Relaxed structures from a DFT study of these cases:
- N on O's site with added H near the interface of amorphous Al2O3 on bixbyite In2O3(001)
- N on O's site near the interface of amorphous Al2O3 on bixbyite In2O3(001)

They can include metastable forms and reference structures, such as a clean host or a free molecule. Learned potentials proposed many of the starting structures, and made any amorphous part.

A periodic cell (Al44HIn48NO137, charge +4, net moment 2 μB), relaxed in r2SCAN:
231
Lattice="10.1571 0 0 0 10.1571 0 0 0 26.5713" pbc="T T T"
O 6.539 4.073 0.085
O 2.002 4.566 0.281
O 3.902 9.489 0.328
In 2.706 7.789 0.91
In 0.103 5 1.031
In 0.237 9.848 1.022
In 7.906 2.722 1.066
In 7.608 7.778 1.105
In 5.318 0.593 1.205
In 2.726 2.808 1.197
In 5.355 5.452 1.218
O 9.338 1.26 2.058
O 1.214 6.457 2.126
O 6.319 9.119 2.116
O 4.224 4.058 2.207
O 4.017 6.822 2.327
O 8.768 4.157 2.445
O 9.085 8.682 2.442
O 1.739 9.186 2.392
O 3.69 1.356 2.52
O 6.796 6.365 2.499
O 6.531 1.768 2.592
O 1.413 3.644 2.671
In 7.841 0.145 3.255
In 2.667 5.273 3.259
In 9.989 2.697 3.603
In 0.497 7.793 3.591
In 5.522 7.785 3.62
In 4.938 2.69 3.698
In 2.679 0.177 3.931
In 7.809 5.25 3.986
O 8.744 1.29 4.826
O 1.352 1.72 4.784
O 6.449 3.705 4.782
O 9.127 6.838 4.762
O 4.029 8.754 4.788
O 6.81 9.231 4.829
O 3.667 4.168 4.877
O 1.75 6.379 4.876
O 9.213 4.056 5.222
O 6.338 6.47 5.211
O 1.272 9.134 5.192
O 4.106 1.36 5.263
In 0.147 0.524 6.121
In 2.681 2.738 6.123
In 7.782 2.721 6.132
In 5.234 4.915 6.139
In 0.16 5.622 6.135
In 7.782 7.808 6.119
In 5.25 9.994 6.143
In 2.669 7.819 6.167
O 1.266 4.098 7.143
O 4.104 6.444 7.127
O 9.22 9.147 7.147
O 6.345 1.379 7.152
O 1.685 1.345 7.527
O 6.794 4.154 7.517
O 8.755 6.396 7.523
O 9.1 1.764 7.583
O 6.446 8.768 7.583
O 4.003 3.655 7.659
O 1.377 6.892 7.677
O 3.671 9.202 7.673
In 7.787 0.189 8.289
In 2.69 5.26 8.304
In 0.442 2.787 8.636
In 4.956 7.705 8.604
In 5.594 2.738 8.662
In 9.954 7.812 8.693
In 2.613 0.254 9.003
In 7.772 5.271 9.013
O 9.102 3.711 9.844
O 6.894 1.356 9.87
O 4.027 1.654 9.934
O 1.678 4.24 9.908
O 3.698 6.304 9.904
O 6.442 6.83 9.85
O 8.736 9.241 9.884
O 1.41 8.855 10.027
O 1.222 1.46 10.294
O 6.336 4.062 10.279
O 9.224 6.477 10.295
O 4.355 8.927 10.501
In 2.653 2.859 11.145
In 2.64 7.606 11.149
H 4.992 8.512 11.121
In 5.42 0.608 11.153
In 0.015 10.124 11.178
In 7.776 2.785 11.264
In 0.109 4.915 11.259
In 5.267 5.575 11.268
In 7.804 7.77 11.263
O 4.121 3.968 12.233
O 6.368 9.162 12.162
O 1.211 6.516 12.324
O 9.129 1.403 12.375
O 3.3 0.9 12.507
O 6.326 1.846 12.624
O 8.735 4.163 12.62
O 6.762 6.4 12.621
O 9.267 8.769 12.59
N 2.45 10.137 12.608
O 1.363 3.704 12.69
O 3.984 6.869 12.659
In 7.736 0.089 13.436
In 2.65 5.332 13.489
In 10.01 2.776 13.905
In 5.011 2.921 13.913
In 0.233 7.52 13.959
In 5.478 7.692 13.99
In 7.786 5.276 14.164
O 3.677 4.224 14.871
O 8.696 6.968 14.93
O 6.902 8.997 14.889
In 2.347 10.023 14.875
O 4.131 9.022 15.04
O 6.69 3.59 15.116
O 1.866 6.64 15.091
O 0.544 9.198 15.109
O 8.558 1.163 15.186
O 5.64 1.313 15.195
O 1.007 1.549 15.183
O 9.306 4.175 15.287
O 5.954 6.05 15.255
Al 7.139 1.995 15.807
Al 7.898 8.117 16.022
Al 4.779 0.117 16.139
Al 9.881 0.291 16.154
O 3.242 1.035 16.409
O 1.524 3.873 16.422
Al 6.091 4.746 16.395
Al 3.148 4.578 16.513
Al 1.811 2.081 16.82
Al 10.065 4.661 16.784
Al 1.659 6.972 16.839
O 9.026 9.08 17.008
O 4.713 3.907 17.162
O 0.044 6.375 17.226
O 7.547 4.8 17.44
O 6.997 7.488 17.355
O 7.242 2.017 17.539
O 0.535 1.061 17.593
O 2.905 5.947 17.604
O 5.635 9.834 17.559
O 1.462 8.414 17.875
O 2.458 2.816 18.439
O 9.745 3.808 18.363
Al 9.845 8.153 18.397
Al 7.994 3.304 18.546
Al 7.625 6.264 18.45
Al 5.857 8.228 18.613
Al 6.506 0.759 18.733
Al 4.208 3.112 18.674
O 4.122 7.927 18.887
Al 2.592 8.685 19.267
Al 0.748 0.696 19.353
O 4.985 1.687 19.368
Al 1.097 3.581 19.415
O 6.217 6.552 19.413
Al 3.366 6.173 19.46
O 8.915 6.957 19.462
O 6.827 9.373 19.616
O 9.768 9.507 19.639
O 2.454 0.228 19.704
O 6.863 3.882 19.726
O 4.285 4.523 19.69
O 7.737 1.483 19.945
O 0.349 2.183 20.24
O 1.875 4.909 20.224
O 2.08 7.32 20.233
Al 5.965 5.308 20.642
Al 8.246 9.814 20.69
Al 3.973 0.96 20.803
Al 6.54 2.558 20.963
O 4.299 6.281 21.193
Al 8.598 6.784 21.291
O 3.141 2.455 21.496
Al 3.75 4.204 21.475
Al 1.675 6.176 21.637
O 5.599 1.207 21.732
Al 9.351 2.277 21.665
O 7.347 5.662 21.734
O 5.487 3.937 21.825
O 7.918 8.367 21.809
O 3.759 9.5 21.758
O 9.181 0.536 22.015
O 10.079 6.112 22.012
O 7.824 2.958 22.098
Al 4.02 7.728 22.208
O 0.211 3.411 22.556
O 2.538 4.675 22.679
Al 1.886 2.858 22.849
O 2.416 7.367 22.831
O 1.505 0.979 22.92
Al 6.985 4.229 23.115
Al 2.945 10.155 23.195
Al 0.031 0.065 23.403
Al 9.985 4.973 23.433
Al 6.971 8.292 23.364
Al 5.76 1.178 23.492
O 5.246 7.745 23.486
O 0.132 8.561 23.938
O 6.931 10.02 23.981
O 4.123 0.936 24.098
O 6.207 2.73 24.154
O 8.463 4.663 24.186
O 6.152 5.399 24.162
O 7.979 7.36 24.436
Al 1.776 7.711 24.526
O 1.738 3.153 24.623
O 0.896 5.884 24.566
O 2.508 9.362 24.648
O 9.528 1.067 24.765
Al 4.867 6.378 24.882
Al 2.376 4.896 25.166
O 4.154 4.611 25.326
Al 7.509 5.78 25.281
Al 7.96 0.368 25.364
O 3.165 6.827 25.424
Al 9.472 7.774 25.387
Al 0.51 2.262 25.56
Al 5.313 3.29 25.562
Al 3.253 0.489 25.735
O 6.047 6.766 26.281
O 0.902 8.084 26.316
O 8.639 9.16 26.291
O 4.258 2.027 26.414
O 1.625 1.18 26.522
O 6.975 1.196 26.497
O 9.64 3.248 26.538
O 8.818 6.351 26.545

A periodic cell (Al44HIn48NO137, charge +3, net moment 1 μB), relaxed in r2SCAN:
231
Lattice="10.1571 0 0 0 10.1571 0 0 0 26.5713" pbc="T T T"
O 6.542 4.059 0.089
O 1.996 4.546 0.278
O 3.906 9.48 0.332
In 2.706 7.782 0.916
In 0.103 4.988 1.039
In 0.238 9.842 1.023
In 7.911 2.713 1.084
In 7.617 7.769 1.102
In 5.319 0.587 1.218
In 2.729 2.796 1.201
In 5.362 5.441 1.218
O 9.353 1.258 2.072
O 1.217 6.448 2.124
O 6.337 9.115 2.106
O 4.229 4.045 2.201
O 4.024 6.802 2.308
O 9.092 8.675 2.435
O 1.74 9.187 2.388
O 3.69 1.354 2.525
O 8.778 4.149 2.458
O 6.81 6.352 2.493
O 6.535 1.76 2.603
O 1.419 3.625 2.681
In 7.86 0.142 3.265
In 2.676 5.261 3.26
In 10.004 2.693 3.642
In 0.503 7.793 3.593
In 5.54 7.774 3.605
In 4.941 2.696 3.713
In 2.679 0.182 3.943
In 7.82 5.249 4.004
O 4.038 8.756 4.698
O 8.767 1.285 4.841
O 6.46 3.708 4.789
O 9.135 6.843 4.769
O 6.835 9.216 4.816
O 1.369 1.731 4.86
O 3.681 4.173 4.879
O 1.756 6.377 4.856
O 9.228 4.06 5.239
O 6.349 6.471 5.209
O 1.272 9.14 5.185
O 4.114 1.37 5.263
In 7.788 2.719 6.148
In 2.706 7.801 6.123
In 7.792 7.806 6.145
In 5.277 9.989 6.106
In 0.17 0.519 6.176
In 2.719 2.747 6.177
In 5.247 4.927 6.165
In 0.177 5.638 6.151
O 6.35 1.385 7.146
O 1.302 4.125 7.145
O 4.129 6.46 7.153
O 9.223 9.158 7.17
O 3.7 9.206 7.44
O 6.82 4.152 7.525
O 8.775 6.396 7.534
O 9.114 1.771 7.6
O 6.463 8.775 7.576
O 1.704 1.35 7.68
O 4.029 3.705 7.654
O 1.387 6.903 7.652
In 7.771 0.196 8.323
In 2.715 5.316 8.364
In 0.442 2.852 8.614
In 4.948 7.767 8.641
In 5.594 2.746 8.682
In 9.979 7.826 8.709
In 2.809 0.145 8.951
In 7.782 5.278 9.034
O 6.451 6.827 9.822
O 6.834 1.339 9.89
O 3.984 1.757 9.864
O 9.12 3.715 9.88
O 1.705 4.214 9.914
O 8.692 9.22 9.906
O 3.659 6.411 9.964
O 1.37 8.945 9.956
O 4.215 9.146 10.152
O 6.334 4.087 10.281
O 9.228 6.495 10.305
O 0.974 1.634 10.549
In 5.32 0.486 11.149
H 0.364 2.13 11.124
In 2.762 2.877 11.177
In 10.155 9.967 11.235
In 7.725 2.781 11.275
In 0.153 4.982 11.274
In 5.256 5.638 11.256
In 7.749 7.769 11.274
In 2.809 7.925 11.27
O 4.171 4.011 12.242
O 6.351 9.138 12.206
O 1.272 6.601 12.318
O 3.427 0.842 12.38
O 9.143 1.39 12.354
O 6.312 1.811 12.608
O 8.754 4.152 12.622
O 6.784 6.377 12.615
N 2.58 9.933 12.562
O 1.377 3.714 12.669
O 4.035 6.88 12.693
O 9.23 8.732 12.653
In 7.685 0.113 13.434
In 2.691 5.364 13.444
In 10.003 2.794 13.909
In 4.993 2.865 13.903
In 0.271 7.509 13.989
In 5.488 7.729 13.989
In 7.785 5.277 14.159
In 2.372 10.106 14.683
O 3.674 4.21 14.838
O 8.72 6.952 14.95
O 6.917 8.997 14.907
O 6.685 3.565 15.112
O 1.88 6.537 15.126
O 4.107 8.983 15.084
O 8.563 1.143 15.186
O 5.652 1.278 15.202
O 0.978 1.551 15.165
O 5.966 6.053 15.248
O 0.654 9.14 15.191
O 9.302 4.183 15.303
Al 7.143 1.972 15.811
Al 7.909 8.11 16.02
Al 4.742 0.1 16.138
Al 9.92 0.258 16.133
O 3.232 1.066 16.336
O 1.532 3.869 16.434
Al 6.072 4.733 16.364
Al 3.131 4.631 16.455
Al 1.812 2.074 16.795
Al 10.094 4.686 16.774
Al 1.674 7.016 16.834
O 9.034 9.073 17.008
O 4.683 3.924 17.142
O 0.059 6.399 17.24
O 7.515 4.812 17.433
O 6.989 7.505 17.357
O 7.246 2.016 17.55
O 0.541 1.055 17.581
O 2.902 5.963 17.61
O 5.595 9.846 17.578
O 1.462 8.421 17.916
O 2.444 2.783 18.449
O 9.741 3.832 18.352
Al 7.606 6.275 18.44
Al 9.845 8.143 18.392
Al 7.988 3.346 18.504
Al 4.187 3.114 18.647
Al 5.842 8.233 18.605
Al 6.5 0.756 18.736
O 4.115 7.925 18.913
Al 0.744 0.69 19.333
Al 2.586 8.681 19.296
O 4.985 1.707 19.376
Al 1.09 3.571 19.4
Al 3.367 6.169 19.45
O 6.204 6.546 19.412
O 8.901 6.949 19.461
O 6.819 9.359 19.612
O 9.764 9.501 19.64
O 2.451 0.227 19.722
O 6.88 3.87 19.729
O 4.285 4.516 19.679
O 7.723 1.443 19.98
O 0.331 2.176 20.224
O 1.876 4.887 20.231
O 2.082 7.304 20.251
Al 5.961 5.292 20.632
Al 8.239 9.81 20.683
Al 3.959 0.961 20.797
Al 6.529 2.541 20.953
O 4.294 6.26 21.199
Al 8.589 6.774 21.285
O 3.13 2.449 21.501
Al 3.736 4.201 21.462
Al 9.332 2.263 21.645
Al 1.672 6.16 21.639
O 5.581 1.197 21.736
O 7.339 5.652 21.734
O 5.478 3.925 21.817
O 7.913 8.358 21.809
O 3.753 9.487 21.76
O 9.179 0.525 22.019
O 10.072 6.101 22.01
O 7.809 2.942 22.101
Al 4.015 7.713 22.204
O 0.199 3.393 22.548
O 2.53 4.665 22.683
Al 1.876 2.848 22.843
O 2.414 7.353 22.838
O 1.507 0.967 22.928
Al 6.976 4.22 23.106
Al 2.946 10.144 23.198
Al 0.029 0.059 23.402
Al 9.981 4.958 23.428
Al 6.968 8.285 23.361
Al 5.756 1.17 23.49
O 5.243 7.734 23.485
O 0.133 8.555 23.938
O 6.926 10.012 23.985
O 4.122 0.924 24.104
O 6.202 2.719 24.157
O 8.458 4.652 24.182
O 6.148 5.386 24.161
O 7.978 7.352 24.433
Al 1.776 7.701 24.529
O 1.728 3.146 24.618
O 0.889 5.872 24.566
O 2.514 9.348 24.652
O 9.527 1.059 24.769
Al 4.864 6.366 24.881
Al 2.372 4.883 25.164
O 4.152 4.596 25.328
Al 7.508 5.772 25.276
Al 7.958 0.361 25.366
O 3.163 6.812 25.425
Al 9.473 7.763 25.383
Al 0.507 2.254 25.561
Al 5.314 3.279 25.567
Al 3.257 0.477 25.738
O 6.049 6.754 26.276
O 0.904 8.072 26.314
O 8.641 9.151 26.287
O 4.261 2.015 26.417
O 1.627 1.172 26.519
O 6.982 1.189 26.507
O 9.636 3.237 26.542
O 8.819 6.34 26.54

A periodic cell (Al44HIn48NO137, charge +4), relaxed in r2SCAN:
231
Lattice="10.1571 0 0 0 10.1571 0 0 0 26.5713" pbc="T T T"
O 6.677 4.102 0.035
O 2.083 4.544 0.168
O 3.918 9.392 0.304
In 2.674 7.734 0.909
In 0.16 4.963 0.996
In 0.233 9.79 1.034
In 7.946 2.701 1.116
In 7.625 7.723 1.129
In 5.308 0.529 1.233
In 2.757 2.768 1.159
In 5.323 5.404 1.16
O 9.355 1.232 2.061
O 1.226 6.412 2.101
O 6.347 9.085 2.109
O 4.25 3.995 2.181
O 4.014 6.763 2.281
O 8.816 4.146 2.45
O 9.099 8.643 2.439
O 1.745 9.139 2.384
O 3.693 1.318 2.514
O 6.782 6.3 2.473
O 6.543 1.735 2.588
O 1.426 3.614 2.597
In 7.867 0.121 3.276
In 2.693 5.228 3.257
In 10.028 2.686 3.632
In 5.537 7.735 3.6
In 0.514 7.76 3.598
In 4.952 2.666 3.711
In 2.684 0.157 3.938
In 7.825 5.23 3.991
O 4.045 8.732 4.687
O 8.783 1.276 4.83
O 1.384 1.728 4.84
O 6.469 3.689 4.78
O 1.764 6.359 4.84
O 9.139 6.824 4.761
O 6.838 9.195 4.81
O 3.689 4.151 4.865
O 9.243 4.046 5.225
O 6.359 6.453 5.198
O 1.28 9.13 5.178
O 4.119 1.349 5.255
In 7.8 2.71 6.143
In 2.714 7.789 6.119
In 7.799 7.793 6.143
In 5.288 9.975 6.103
In 0.182 0.514 6.17
In 2.73 2.731 6.179
In 5.258 4.913 6.159
In 0.181 5.625 6.15
O 6.359 1.378 7.139
O 1.315 4.117 7.139
O 4.14 6.45 7.144
O 9.232 9.152 7.161
O 3.708 9.199 7.434
O 6.833 4.148 7.519
O 8.786 6.392 7.53
O 9.127 1.768 7.591
O 4.04 3.696 7.648
O 1.394 6.899 7.641
O 6.474 8.767 7.572
O 1.715 1.347 7.674
In 7.785 0.191 8.317
In 2.725 5.315 8.357
In 0.446 2.853 8.612
In 4.956 7.763 8.637
In 5.609 2.746 8.679
In 9.991 7.829 8.706
In 2.821 0.144 8.947
In 7.79 5.28 9.032
O 6.463 6.832 9.823
O 6.851 1.346 9.879
O 3.99 1.763 9.881
O 9.13 3.721 9.886
O 1.703 4.234 9.906
O 8.715 9.232 9.907
O 3.671 6.409 9.962
O 1.385 8.948 9.953
O 4.223 9.147 10.148
O 6.344 4.093 10.281
O 9.238 6.502 10.301
O 0.988 1.649 10.546
In 5.344 0.483 11.127
H 0.372 2.137 11.124
In 2.764 2.914 11.16
In 0.024 9.973 11.246
In 7.739 2.79 11.274
In 0.157 4.995 11.28
In 5.274 5.652 11.257
In 7.763 7.778 11.27
In 2.816 7.92 11.269
O 4.173 4.032 12.238
O 6.363 9.147 12.201
O 3.399 0.778 12.342
O 1.275 6.612 12.33
O 9.157 1.406 12.356
O 6.311 1.82 12.592
O 8.764 4.166 12.642
O 6.8 6.392 12.626
N 2.553 9.923 12.561
O 1.39 3.729 12.675
O 4.047 6.888 12.698
O 9.231 8.739 12.653
In 7.703 0.13 13.421
In 2.691 5.386 13.456
In 10.004 2.828 13.925
In 5.028 2.925 13.879
In 0.282 7.54 13.998
In 5.489 7.754 13.982
In 7.813 5.311 14.178
In 2.345 0.005 14.701
O 3.715 4.262 14.848
O 6.914 9.025 14.892
O 8.747 6.974 14.989
O 6.71 3.602 15.104
O 1.883 6.577 15.144
O 4.1 9.055 15.063
O 8.56 1.174 15.183
O 5.644 1.346 15.187
O 0.981 1.615 15.204
O 0.616 9.209 15.157
O 9.34 4.222 15.347
O 5.981 6.089 15.266
Al 7.149 2.006 15.811
Al 7.905 8.146 16.005
Al 4.726 0.181 16.111
Al 9.907 0.301 16.147
O 3.216 1.11 16.379
Al 6.069 4.743 16.356
O 1.578 3.937 16.495
Al 3.178 4.691 16.461
Al 1.8 2.128 16.848
Al 10.126 4.727 16.829
Al 1.728 7.052 16.856
O 9.019 9.101 17.006
O 4.691 3.939 17.176
O 0.12 6.437 17.319
O 6.966 7.559 17.346
O 7.517 4.841 17.426
O 7.274 2.075 17.55
O 5.654 9.953 17.51
O 0.508 1.102 17.606
O 3.06 6.076 17.579
O 1.444 8.501 17.86
O 9.765 3.892 18.429
Al 7.466 6.287 18.43
Al 9.816 8.129 18.357
O 2.41 2.817 18.53
Al 8.005 3.4 18.517
Al 5.848 8.39 18.494
Al 6.513 0.828 18.723
Al 4.156 3.152 18.684
O 4.148 8.155 18.869
Al 2.549 8.731 19.231
O 5.931 6.463 19.251
Al 0.699 0.7 19.351
O 4.976 1.737 19.386
Al 3.799 6.379 19.352
O 8.755 6.966 19.446
Al 1.086 3.567 19.54
O 6.814 9.396 19.58
O 2.404 0.24 19.742
O 6.853 3.9 19.721
O 4.194 4.552 19.726
O 9.749 9.473 19.653
O 7.705 1.462 19.981
O 2.15 7.215 20.042
O 0.281 2.16 20.276
Al 5.89 5.263 20.637
O 1.821 4.708 20.66
Al 8.211 9.843 20.679
Al 3.94 0.957 20.797
Al 6.508 2.544 20.945
O 4.363 6.349 21.194
Al 8.488 6.812 21.267
Al 1.529 6.316 21.436
O 3.093 2.398 21.52
Al 3.622 4.186 21.52
O 5.577 1.18 21.734
Al 9.344 2.276 21.723
O 7.233 5.707 21.724
O 5.434 3.905 21.803
O 7.852 8.393 21.807
O 3.728 9.47 21.757
O 9.131 0.532 22.048
O 9.983 6.143 21.951
O 7.804 2.986 22.078
Al 3.994 7.72 22.225
O 0.237 3.387 22.64
O 2.338 7.301 22.719
O 1.463 0.914 22.939
Al 1.921 2.774 22.949
Al 6.894 4.195 23.093
O 2.842 4.436 23.095
Al 2.913 10.121 23.186
Al 10.144 0.019 23.41
Al 9.92 4.972 23.39
Al 6.955 8.299 23.376
Al 5.72 1.149 23.485
O 5.223 7.766 23.517
O 0.086 8.506 23.923
O 6.899 10.009 24.01
O 4.09 0.886 24.104
O 6.177 2.705 24.141
O 8.375 4.668 24.134
O 6.022 5.348 24.187
O 7.918 7.301 24.435
O 0.881 5.81 24.495
Al 1.729 7.613 24.474
O 2.514 9.254 24.609
O 1.766 2.974 24.715
O 9.504 1.011 24.794
Al 4.884 6.51 24.895
Al 2.464 4.776 24.966
Al 7.465 5.691 25.343
O 3.158 6.726 25.286
Al 7.929 0.348 25.391
Al 9.427 7.729 25.381
Al 0.506 2.158 25.6
O 4.262 4.546 25.595
Al 3.242 0.392 25.728
Al 5.417 3.166 25.653
O 6.051 6.774 26.282
O 0.891 8.004 26.28
O 8.609 9.124 26.296
O 4.285 1.934 26.427
O 6.946 1.249 26.48
O 9.674 3.218 26.541
O 8.817 6.303 26.532
O 1.623 1.065 26.55

A periodic cell (Al44HIn48NO137, charge +2), relaxed in r2SCAN:
231
Lattice="10.1571 0 0 0 10.1571 0 0 0 26.5713" pbc="T T T"
O 6.53 4.056 0.094
O 1.987 4.537 0.27
O 3.904 9.483 0.332
In 2.704 7.782 0.923
In 0.102 4.985 1.046
In 0.237 9.843 1.03
In 7.905 2.713 1.092
In 7.618 7.77 1.111
In 5.316 0.586 1.224
In 2.726 2.796 1.208
In 5.365 5.444 1.228
O 9.35 1.258 2.073
O 1.22 6.45 2.12
O 6.337 9.114 2.113
O 4.228 4.043 2.202
O 4.028 6.803 2.312
O 9.096 8.674 2.439
O 1.743 9.188 2.39
O 3.689 1.353 2.529
O 8.775 4.149 2.464
O 6.815 6.35 2.501
O 6.534 1.758 2.606
O 1.412 3.632 2.678
In 7.862 0.14 3.278
In 2.68 5.259 3.269
In 0.509 7.79 3.604
In 5.55 7.77 3.623
In 4.944 2.696 3.723
In 10.006 2.692 3.654
In 2.688 0.175 3.956
In 7.825 5.248 4.023
O 4.045 8.751 4.703
O 8.773 1.283 4.844
O 6.468 3.701 4.796
O 1.762 6.376 4.849
O 9.14 6.842 4.777
O 6.843 9.208 4.826
O 1.377 1.726 4.851
O 3.688 4.167 4.88
O 9.234 4.058 5.247
O 6.359 6.466 5.22
O 1.279 9.134 5.191
O 4.13 1.362 5.266
In 2.717 7.788 6.137
In 5.296 9.987 6.132
In 0.178 0.515 6.191
In 2.728 2.736 6.188
In 7.792 2.711 6.171
In 5.255 4.919 6.185
In 0.187 5.637 6.168
In 7.803 7.805 6.173
O 1.316 4.115 7.145
O 6.371 1.373 7.166
O 4.14 6.453 7.165
O 9.229 9.157 7.187
O 3.722 9.195 7.435
O 6.827 4.146 7.534
O 8.785 6.396 7.546
O 1.72 1.339 7.649
O 9.121 1.764 7.604
O 1.389 6.874 7.632
O 6.483 8.774 7.601
O 4.042 3.701 7.652
In 7.8 0.186 8.393
In 2.723 5.305 8.395
In 0.452 2.85 8.612
In 5.591 2.728 8.703
In 4.96 7.763 8.664
In 10.008 7.836 8.734
In 2.806 0.124 8.942
In 7.793 5.277 9.049
O 3.973 1.739 9.835
O 6.476 6.83 9.832
O 6.802 1.314 9.92
O 9.114 3.711 9.874
O 1.719 4.199 9.935
O 1.41 8.886 9.855
O 3.67 6.418 9.972
O 8.784 9.251 9.978
O 4.229 9.143 10.16
O 6.347 4.079 10.28
O 9.251 6.49 10.316
O 0.903 1.647 10.454
H 0.257 2.096 11.028
In 5.239 0.495 11.21
In 2.714 2.769 11.218
In 7.727 2.752 11.274
In 0.15 4.957 11.281
In 5.271 5.626 11.253
In 7.789 7.798 11.278
In 2.82 7.954 11.3
In 0.205 9.935 11.367
O 4.168 3.973 12.197
O 6.348 9.14 12.208
O 3.24 0.868 12.343
O 9.146 1.389 12.36
O 1.271 6.574 12.365
N 2.219 9.835 12.446
O 6.297 1.803 12.613
O 8.742 4.135 12.622
O 6.815 6.383 12.603
O 1.351 3.693 12.675
O 4.058 6.852 12.681
O 9.249 8.725 12.719
In 7.704 0.107 13.421
In 2.726 5.303 13.364
In 4.995 2.845 13.908
In 9.997 2.758 13.911
In 0.313 7.497 14.006
In 5.516 7.732 13.952
In 7.796 5.27 14.153
In 2.44 10.1 14.525
O 3.668 4.164 14.791
O 6.95 8.98 14.892
O 8.763 6.929 14.962
O 4.147 8.987 15.043
O 0.99 1.456 15.125
O 6.693 3.559 15.116
O 8.604 1.107 15.197
O 5.701 1.261 15.199
O 5.981 6.062 15.226
O 2.035 6.322 15.236
O 9.31 4.167 15.307
O 0.892 8.954 15.371
Al 7.186 1.964 15.807
Al 7.926 8.097 16.01
Al 4.752 0.101 16.114
Al 10.013 0.202 16.121
O 3.256 1.073 16.27
Al 6.04 4.738 16.339
Al 3.033 4.827 16.314
O 1.538 3.85 16.427
Al 1.851 2.071 16.762
Al 10.13 4.714 16.753
Al 1.668 7.135 16.812
O 9.063 9.062 16.982
O 4.608 4.027 17.099
O 0.071 6.44 17.218
O 7.482 4.838 17.418
O 6.989 7.535 17.358
O 0.573 1.054 17.56
O 7.255 2.036 17.552
O 2.854 6.03 17.649
O 5.58 9.866 17.579
O 1.447 8.455 18
O 9.738 3.875 18.338
Al 7.587 6.292 18.433
Al 9.838 8.149 18.402
O 2.43 2.761 18.457
Al 7.984 3.397 18.471
Al 4.156 3.168 18.585
Al 5.831 8.259 18.605
Al 6.486 0.784 18.732
O 4.112 7.958 18.949
Al 0.743 0.703 19.311
O 4.979 1.765 19.36
Al 1.087 3.577 19.379
Al 3.348 6.184 19.437
O 6.197 6.572 19.417
Al 2.583 8.697 19.353
O 8.892 6.952 19.46
O 6.804 9.382 19.61
O 9.74 9.526 19.636
O 2.444 0.249 19.749
O 6.896 3.897 19.726
O 4.279 4.537 19.665
O 7.706 1.449 19.998
O 0.308 2.188 20.204
O 1.873 4.879 20.246
O 2.085 7.309 20.292
Al 5.946 5.307 20.624
Al 8.223 9.83 20.678
Al 3.942 0.993 20.779
Al 6.509 2.56 20.935
O 4.287 6.259 21.208
Al 8.576 6.781 21.28
Al 3.713 4.219 21.442
O 3.114 2.465 21.506
Al 9.306 2.273 21.62
O 5.559 1.213 21.725
O 7.321 5.667 21.738
Al 1.665 6.159 21.654
O 5.461 3.935 21.804
O 7.903 8.369 21.805
O 3.745 9.491 21.758
O 9.167 0.538 22.022
O 10.059 6.108 22.013
O 7.787 2.952 22.098
Al 4.004 7.717 22.202
O 0.18 3.394 22.539
O 2.517 4.673 22.692
Al 1.859 2.853 22.834
O 1.5 0.971 22.929
O 2.411 7.353 22.857
Al 6.96 4.231 23.097
Al 2.942 10.15 23.194
Al 0.019 0.07 23.398
Al 9.968 4.958 23.424
Al 6.958 8.292 23.355
Al 5.747 1.182 23.477
O 5.234 7.741 23.487
O 0.127 8.566 23.94
O 6.917 10.022 23.98
O 4.119 0.928 24.103
O 6.189 2.728 24.154
O 8.445 4.66 24.179
O 6.138 5.393 24.163
O 7.968 7.362 24.432
Al 1.772 7.71 24.538
O 1.711 3.146 24.611
O 0.877 5.873 24.567
O 2.51 9.357 24.652
O 9.518 1.062 24.773
Al 4.853 6.371 24.884
Al 2.359 4.879 25.154
O 4.14 4.599 25.32
Al 7.5 5.782 25.272
Al 7.949 0.365 25.365
O 3.156 6.82 25.438
Al 9.466 7.771 25.382
Al 0.499 2.256 25.564
Al 5.304 3.284 25.566
Al 3.255 0.482 25.737
O 6.043 6.755 26.279
O 0.897 8.078 26.314
O 8.633 9.155 26.289
O 4.255 2.018 26.418
O 1.622 1.175 26.52
O 6.974 1.192 26.509
O 9.626 3.24 26.543
O 8.813 6.344 26.538
